Relaxed structures from a DFT study of S substituting for Ni at the metastable form of the coincidence interface of Si-terminated NiSi2(111) with N-terminated TiN(111)

They can include metastable forms and reference structures, such as a clean host or a free molecule. Learned potentials proposed many of the starting structures, and made any amorphous part.

A slab (N48Ni36Si72Ti36), relaxed in r2SCAN with the first 45 atoms held:
192
Lattice="9.52 3.2978 0 -7.616 6.5957 0 0 0 37.06" pbc="T T F"
Ti 0.23 1.734 12.432
Ti 2.212 3.739 12.417
Ti -0.53 4.455 12.404
Ti -3.425 4.989 12.533
Ti -6.394 5.539 12.548
Ti -2.58 2.3 12.554
Ti 7.956 2.834 12.62
Ti 5.018 3.283 12.619
Ti 4.136 5.991 12.556
Ti 1.374 6.605 12.563
Ti -1.523 7.114 12.591
Ti -4.482 7.619 12.559
N 1.815 2.122 13.595
N -0.968 2.896 13.588
N 1.079 4.915 13.586
N 6.617 3.94 13.657
N -1.768 5.422 13.721
N 0.097 7.712 13.653
N -2.883 8.163 13.653
N 0.018 0.171 13.757
N -3.869 3.402 13.806
N 3.673 4.339 13.753
N -4.79 5.954 13.805
N 2.978 7.175 13.816
Si -5.063 4.414 14.689
Si 0.92 1.249 14.901
Si -1.271 4.122 14.89
Si 2.285 4.577 14.89
Si 6.45 4.294 15.331
Si 0.495 7.688 15.328
Si -3.096 7.839 15.33
Ni -3.22 3.271 15.869
Ni -4.995 6.576 15.873
Ni 2.54 6.683 15.871
Ni 0.652 3.313 16.087
Ni 8.339 3.252 16.106
Ni 4.474 3.402 16.109
Ni -1.339 6.583 16.13
Si -1.232 2.18 16.622
Si 2.574 2.246 16.631
Si 0.606 5.511 16.635
Si 6.363 2.216 16.683
Si -3.17 5.428 16.709
Si 4.391 5.565 16.71
Si 2.633 8.836 16.715
N 0.004 0.007 6.516
N 4.776 1.659 6.526
N 1.918 2.204 6.501
N -0.951 2.757 6.5
N -3.806 3.308 6.519
N 6.666 3.854 6.528
N 3.822 4.407 6.516
N 0.964 4.966 6.5
N -1.897 5.514 6.512
N -4.75 6.053 6.518
N 2.866 7.162 6.52
N 0.007 7.716 6.527
Ti 1.592 0.561 7.322
Ti -1.262 1.108 7.331
Ti 3.501 2.761 7.33
Ti 0.643 3.31 7.298
Ti -2.212 3.861 7.318
Ti -5.069 4.409 7.335
Ti 5.408 4.957 7.342
Ti 2.549 5.506 7.322
Ti -0.311 6.06 7.326
Ti -3.167 6.612 7.337
Ti 1.592 8.252 7.342
Ti 6.355 2.21 7.362
N 0.315 1.654 8.839
N 2.24 3.852 8.838
N -0.625 4.42 8.835
N -2.549 2.211 8.867
N 7.932 2.769 8.886
N 5.084 3.298 8.885
N -3.481 4.961 8.879
N -6.343 5.509 8.883
N 4.133 6.053 8.883
N 1.288 6.622 8.866
N -1.567 7.162 8.881
N -4.426 7.69 8.865
Ti 0.004 0.01 10.014
Ti 1.914 2.192 9.978
Ti -0.959 2.765 9.973
Ti -3.813 3.312 10.035
Ti 3.82 4.407 10.013
Ti 0.976 4.97 9.973
Ti -1.896 5.514 9.998
Ti -4.752 6.046 10.035
Ti 2.873 7.166 10.043
Ti 6.653 3.863 10.066
Ti 0.024 7.722 10.061
Ti -2.845 8.24 10.059
N 1.581 0.55 11.249
N 0.642 3.308 11.178
N -2.216 3.877 11.239
N 2.562 5.499 11.249
N 6.355 2.213 11.346
N 3.509 2.709 11.267
N -5.07 4.408 11.297
N 8.212 4.426 11.269
N 5.385 4.946 11.3
N -0.27 6.092 11.258
N -3.146 6.6 11.29
N 1.592 8.277 11.3
Si -3.194 3.298 18.179
Si -5.031 6.577 18.18
Si 2.564 6.652 18.18
Si 0.655 3.312 18.302
Si 8.32 3.32 18.314
Si 4.424 3.36 18.316
Si -1.274 6.564 18.331
Ni -1.291 2.229 19.03
Ni 2.563 2.16 19.031
Ni 6.358 2.221 19.012
Ni 0.689 5.542 19.03
Ni -3.177 5.467 19.08
Ni 4.431 5.553 19.085
Ni 2.595 8.815 19.087
Si 0.638 1.125 19.804
Si -1.234 4.417 19.791
Si 2.55 4.389 19.785
Si 6.344 4.424 19.797
Si -3.151 7.685 19.801
Si 0.661 7.727 19.799
Si -5.064 4.418 19.859
Si -1.26 2.222 21.364
Si 2.564 2.179 21.361
Si 6.361 2.222 21.356
Si -3.163 5.494 21.385
Si 0.672 5.523 21.357
Si 4.453 5.527 21.388
Si 2.565 8.81 21.393
Ni -1.223 4.43 22.117
Ni 2.557 4.37 22.107
Ni 6.36 4.42 22.13
Ni -3.138 7.691 22.136
Ni 0.637 7.724 22.132
Ni 0.636 1.12 22.151
Ni -5.066 4.421 22.195
Si -3.135 3.328 22.9
Si 0.649 3.312 22.942
Si 4.47 3.297 22.909
Si 8.254 3.316 22.936
Si -5.058 6.631 22.929
Si 2.537 6.585 22.87
Si -1.244 6.611 22.951
Si 0.644 1.125 24.517
Si -5.068 4.433 24.501
Si -1.233 4.426 24.48
Si 2.552 4.367 24.461
Si 6.381 4.425 24.479
Si -3.131 7.709 24.492
Si 0.632 7.717 24.483
Ni 2.519 6.561 25.133
Ni -3.132 3.349 25.18
Ni 4.491 3.298 25.208
Ni -5.043 6.651 25.236
Ni 0.643 3.313 25.269
Ni 8.254 3.322 25.259
Ni -1.241 6.61 25.279
Si 4.466 5.526 25.908
Si 2.559 8.775 25.918
Si -1.266 2.223 26.071
Si 2.566 2.25 26.071
Si 6.386 2.215 26.116
Si -3.162 5.53 26.068
Si 0.646 5.488 26.107
Si 2.511 6.537 27.509
Si 4.523 3.35 27.603
Si -3.16 3.361 27.566
Si -1.245 6.609 27.689
Si -5.086 6.709 27.675
Si 0.618 3.235 27.758
Si 8.338 3.324 27.756
Ni 4.458 5.572 28.098
Ni 2.608 8.642 28.097
Ni -1.367 2.245 28.313
Ni 2.655 2.382 28.329
Ni -3.193 5.536 28.34
Ni 6.389 2.222 28.408
Ni 0.652 5.51 28.402
Ni 0.712 1.015 28.9
Si -1.29 4.406 29.083
Si 6.285 4.469 29.171
Si 2.648 4.552 29.192
Si -3.13 7.726 29.166
Si 0.734 7.737 29.189
Si 4.475 7.661 29.306
Si 2.381 1.181 30.36
Si 2.653 8.973 30.395
Si 4.495 5.493 30.508

A slab (N48Ni35SSi72Ti36), relaxed in r2SCAN with the first 45 atoms held:
192
Lattice="9.52 3.2978 0 -7.616 6.5957 0 0 0 37.06" pbc="T T F"
Ti 0.23 1.734 12.432
Ti 2.212 3.739 12.417
Ti -0.53 4.455 12.404
Ti -3.425 4.989 12.533
Ti -6.394 5.539 12.548
Ti -2.58 2.3 12.554
Ti 7.956 2.834 12.62
Ti 5.018 3.283 12.619
Ti 4.136 5.991 12.556
Ti 1.374 6.605 12.563
Ti -1.523 7.114 12.591
Ti -4.482 7.619 12.559
N 1.815 2.122 13.595
N -0.968 2.896 13.588
N 1.079 4.915 13.586
N 6.617 3.94 13.657
N -1.768 5.422 13.721
N 0.097 7.712 13.653
N -2.883 8.163 13.653
N 0.018 0.171 13.757
N -3.869 3.402 13.806
N 3.673 4.339 13.753
N -4.79 5.954 13.805
N 2.978 7.175 13.816
Si -5.063 4.414 14.689
Si 0.92 1.249 14.901
Si -1.271 4.122 14.89
Si 2.285 4.577 14.89
Si 6.45 4.294 15.331
Si 0.495 7.688 15.328
Si -3.096 7.839 15.33
Ni -3.22 3.271 15.869
Ni -4.995 6.576 15.873
Ni 2.54 6.683 15.871
Ni 0.652 3.313 16.087
Ni 8.339 3.252 16.106
Ni 4.474 3.402 16.109
Ni -1.339 6.583 16.13
Si -1.232 2.18 16.622
Si 2.574 2.246 16.631
Si 0.606 5.511 16.635
Si 6.363 2.216 16.683
Si -3.17 5.428 16.709
Si 4.391 5.565 16.71
Si 2.633 8.836 16.715
N 0.004 0.008 6.516
N 4.776 1.66 6.525
N 1.918 2.204 6.501
N -0.951 2.757 6.5
N -3.806 3.309 6.518
N 6.666 3.854 6.527
N 3.822 4.408 6.515
N 0.964 4.966 6.5
N -1.897 5.514 6.511
N -4.75 6.054 6.518
N 2.866 7.162 6.519
N 0.007 7.716 6.526
Ti 1.592 0.562 7.322
Ti -1.262 1.109 7.33
Ti 3.501 2.761 7.33
Ti 0.643 3.31 7.297
Ti -2.212 3.862 7.317
Ti -5.069 4.409 7.334
Ti 5.408 4.958 7.341
Ti 2.549 5.506 7.322
Ti -0.311 6.06 7.326
Ti -3.167 6.613 7.337
Ti 1.593 8.253 7.342
Ti 6.355 2.211 7.361
N 0.315 1.655 8.838
N 2.24 3.852 8.838
N -0.625 4.42 8.835
N -2.549 2.211 8.867
N 7.932 2.769 8.886
N 5.084 3.298 8.885
N -3.481 4.961 8.878
N -6.343 5.509 8.883
N 4.133 6.053 8.883
N 1.289 6.623 8.866
N -1.567 7.162 8.881
N -4.426 7.69 8.865
Ti 0.003 0.01 10.014
Ti 1.913 2.192 9.978
Ti -0.959 2.765 9.973
Ti -3.813 3.313 10.035
Ti 3.82 4.407 10.013
Ti 0.975 4.97 9.973
Ti -1.896 5.514 9.998
Ti -4.752 6.047 10.036
Ti 2.873 7.166 10.043
Ti 6.653 3.864 10.066
Ti 0.024 7.722 10.062
Ti -2.845 8.24 10.06
N 1.581 0.55 11.249
N 0.642 3.308 11.178
N -2.216 3.877 11.239
N 2.562 5.499 11.249
N 6.355 2.213 11.346
N 3.509 2.709 11.268
N -5.07 4.408 11.297
N 8.212 4.427 11.269
N 5.385 4.946 11.3
N -0.27 6.093 11.259
N -3.146 6.6 11.29
N 1.592 8.277 11.3
Si -3.194 3.297 18.178
Si -5.03 6.579 18.181
Si 2.566 6.649 18.181
Si 0.653 3.31 18.302
Si 8.325 3.316 18.314
Si 4.428 3.356 18.317
Si -1.274 6.562 18.331
Ni -1.294 2.224 19.029
Ni 2.565 2.165 19.03
Ni 6.363 2.218 19.013
Ni 0.688 5.54 19.031
Ni -3.178 5.466 19.079
Ni 4.434 5.549 19.081
Ni 2.599 8.812 19.09
Si 0.64 1.125 19.797
Si -1.236 4.414 19.788
Si 2.552 4.393 19.789
Si 6.343 4.42 19.8
Si -3.15 7.686 19.797
Si 0.664 7.723 19.801
Si -5.061 4.411 19.86
Si -1.264 2.216 21.361
Si 2.566 2.189 21.36
Si 6.364 2.218 21.356
Si -3.165 5.492 21.382
Si 0.669 5.523 21.358
Si 4.455 5.526 21.386
Si 2.571 8.806 21.395
Ni 0.641 1.123 22.14
Ni -1.23 4.424 22.113
Ni 2.558 4.385 22.118
Ni 6.355 4.412 22.139
Ni -3.139 7.695 22.127
Ni 0.643 7.719 22.14
Ni -5.06 4.41 22.199
Si -3.134 3.318 22.911
Si 0.649 3.316 22.927
Si 4.461 3.294 22.915
Si 8.258 3.318 22.921
Si -5.056 6.622 22.919
Si -1.248 6.607 22.941
Si 2.541 6.596 22.895
Si 0.65 1.125 24.492
Si -5.055 4.418 24.504
Si -1.232 4.417 24.468
Si 2.554 4.39 24.468
Si 6.372 4.41 24.481
Si -3.144 7.702 24.474
Si 0.631 7.715 24.484
Ni -3.119 3.322 25.21
Ni 4.468 3.294 25.227
Ni 8.263 3.317 25.243
Ni -5.045 6.631 25.225
Ni 2.528 6.595 25.184
Ni 0.652 3.321 25.253
Ni -1.253 6.599 25.273
Si 4.464 5.521 25.934
Si 2.567 8.799 25.973
Si -1.24 2.211 26.064
Si 2.557 2.217 26.065
Si 6.364 2.207 26.07
Si -3.164 5.505 26.076
Si 0.654 5.509 26.082
Si -3.124 3.295 27.59
Si 4.464 3.322 27.614
Si 8.271 3.29 27.647
Si -5.037 6.634 27.623
Si 2.516 6.597 27.562
Si 0.654 3.312 27.678
Si -1.281 6.587 27.671
Ni 4.443 5.564 28.13
Ni 2.597 8.796 28.199
Ni -1.251 2.179 28.335
Ni 2.565 2.235 28.334
Ni 6.364 2.21 28.351
Ni -3.191 5.477 28.377
Ni 0.651 5.514 28.372
Si 0.673 1.071 29.129
Si -1.26 4.379 29.089
Si -3.172 7.717 29.08
Si 6.299 4.444 29.17
Si 2.634 4.464 29.198
Si 0.673 7.711 29.151
Si 4.474 7.632 29.291
Si 4.488 5.437 30.537
Si 2.498 8.42 30.524
S 0.61 0.587 31.225

A slab (N48Ni36Si72Ti36), relaxed in r2SCAN with the first 45 atoms held:
192
Lattice="9.52 3.2978 0 -7.616 6.5957 0 0 0 37.06" pbc="T T F"
Ti 0.23 1.734 12.432
Ti 2.212 3.739 12.417
Ti -0.53 4.455 12.404
Ti -3.425 4.989 12.533
Ti -6.394 5.539 12.548
Ti -2.58 2.3 12.554
Ti 7.956 2.834 12.62
Ti 5.018 3.283 12.619
Ti 4.136 5.991 12.556
Ti 1.374 6.605 12.563
Ti -1.523 7.114 12.591
Ti -4.482 7.619 12.559
N 1.815 2.122 13.595
N -0.968 2.896 13.588
N 1.079 4.915 13.586
N 6.617 3.94 13.657
N -1.768 5.422 13.721
N 0.097 7.712 13.653
N -2.883 8.163 13.653
N 0.018 0.171 13.757
N -3.869 3.402 13.806
N 3.673 4.339 13.753
N -4.79 5.954 13.805
N 2.978 7.175 13.816
Si -5.063 4.414 14.689
Si 0.92 1.249 14.901
Si -1.271 4.122 14.89
Si 2.285 4.577 14.89
Si 6.45 4.294 15.331
Si 0.495 7.688 15.328
Si -3.096 7.839 15.33
Ni -3.22 3.271 15.869
Ni -4.995 6.576 15.873
Ni 2.54 6.683 15.871
Ni 0.652 3.313 16.087
Ni 8.339 3.252 16.106
Ni 4.474 3.402 16.109
Ni -1.339 6.583 16.13
Si -1.232 2.18 16.622
Si 2.574 2.246 16.631
Si 0.606 5.511 16.635
Si 6.363 2.216 16.683
Si -3.17 5.428 16.709
Si 4.391 5.565 16.71
Si 2.633 8.836 16.715
N 0.004 0.007 6.516
N 4.776 1.659 6.526
N 1.918 2.204 6.501
N -0.951 2.757 6.5
N -3.806 3.308 6.519
N 6.666 3.854 6.528
N 3.822 4.407 6.516
N 0.964 4.966 6.5
N -1.897 5.514 6.512
N -4.75 6.053 6.518
N 2.866 7.162 6.52
N 0.007 7.715 6.527
Ti 1.592 0.561 7.322
Ti -1.262 1.108 7.331
Ti 3.501 2.761 7.33
Ti 0.643 3.31 7.298
Ti -2.212 3.861 7.318
Ti -5.069 4.409 7.335
Ti 5.408 4.957 7.342
Ti 2.549 5.506 7.322
Ti -0.311 6.059 7.326
Ti -3.167 6.612 7.337
Ti 1.592 8.252 7.343
Ti 6.355 2.21 7.362
N 0.315 1.654 8.839
N 2.24 3.852 8.838
N -0.624 4.42 8.835
N -2.549 2.211 8.867
N 7.933 2.768 8.886
N 5.084 3.298 8.886
N -3.481 4.96 8.879
N -6.343 5.509 8.883
N 4.133 6.053 8.883
N 1.289 6.622 8.866
N -1.567 7.162 8.881
N -4.426 7.69 8.865
Ti 0.004 0.01 10.014
Ti 1.914 2.192 9.978
Ti -0.959 2.765 9.974
Ti -3.813 3.312 10.034
Ti 3.82 4.407 10.013
Ti 0.975 4.97 9.973
Ti -1.896 5.514 9.998
Ti -4.751 6.047 10.035
Ti 2.873 7.166 10.043
Ti 6.654 3.863 10.066
Ti 0.024 7.722 10.062
Ti -2.845 8.24 10.06
N 1.581 0.55 11.249
N 0.642 3.308 11.178
N -2.216 3.877 11.239
N 2.562 5.499 11.249
N 6.355 2.213 11.346
N 3.509 2.709 11.268
N -5.07 4.408 11.297
N 8.212 4.426 11.269
N 5.385 4.946 11.3
N -0.27 6.092 11.259
N -3.146 6.6 11.29
N 1.592 8.277 11.301
Si -3.197 3.295 18.177
Si -5.029 6.575 18.181
Si 2.565 6.646 18.18
Si 0.651 3.308 18.303
Si 8.325 3.314 18.313
Si 4.426 3.351 18.315
Si -1.272 6.559 18.331
Ni -1.298 2.224 19.027
Ni 2.563 2.16 19.028
Ni 6.366 2.217 19.005
Ni 0.689 5.537 19.035
Ni -3.176 5.462 19.079
Ni 4.431 5.541 19.079
Ni 2.6 8.808 19.088
Si 0.636 1.123 19.794
Si -1.235 4.41 19.794
Si 2.551 4.387 19.794
Si 6.341 4.415 19.802
Si -3.146 7.685 19.789
Si 0.663 7.722 19.8
Si -5.06 4.403 19.854
Si 6.367 2.215 21.348
Si -1.272 2.212 21.36
Si 2.564 2.182 21.357
Si -3.162 5.484 21.382
Si 0.668 5.516 21.362
Si 4.45 5.512 21.385
Si 2.568 8.797 21.392
Ni 0.629 1.117 22.13
Ni -1.23 4.417 22.125
Ni 2.554 4.372 22.127
Ni 6.349 4.404 22.142
Ni -3.13 7.695 22.112
Ni 0.639 7.716 22.137
Ni -5.06 4.395 22.188
Si -3.136 3.308 22.918
Si 0.645 3.305 22.944
Si 4.46 3.286 22.926
Si 8.251 3.311 22.933
Si -5.055 6.619 22.873
Si -1.248 6.603 22.944
Si 2.537 6.588 22.892
Si 0.634 1.119 24.482
Si -5.055 4.397 24.491
Si -1.232 4.409 24.485
Si 2.545 4.38 24.479
Si 6.362 4.399 24.487
Si -3.132 7.701 24.456
Si 0.623 7.707 24.484
Ni -5.043 6.628 25.145
Ni -3.12 3.31 25.222
Ni 4.459 3.281 25.247
Ni 2.519 6.585 25.178
Ni 0.644 3.302 25.285
Ni 8.251 3.309 25.258
Ni -1.255 6.596 25.282
Si 4.453 5.516 25.937
Si 2.571 8.794 25.952
Si -1.255 2.2 26.11
Si 2.554 2.207 26.076
Si -3.163 5.498 26.063
Si 0.648 5.503 26.102
Si -1.258 8.794 26.111
Si -5.05 6.629 27.426
Si -3.131 3.283 27.615
Si 4.453 3.289 27.646
Si 2.519 6.581 27.564
Si 0.634 3.298 27.702
Si 8.277 3.27 27.655
Si -1.275 6.606 27.692
Ni 4.443 5.544 28.127
Ni 2.613 8.761 28.161
Ni -3.165 5.463 28.341
Ni -1.267 2.164 28.41
Ni 2.541 2.212 28.36
Ni 6.36 2.211 28.414
Ni 0.651 5.521 28.396
Si -1.26 4.387 29.098
Si 6.263 4.445 29.201
Si 2.628 4.462 29.174
Si -3.145 7.707 29.168
Si 0.749 7.752 29.206
Si 0.577 1.049 29.252
Si 4.426 7.577 29.395
Ni -5.064 6.541 29.617
Si 4.43 5.423 30.559
Si 2.476 8.824 30.613
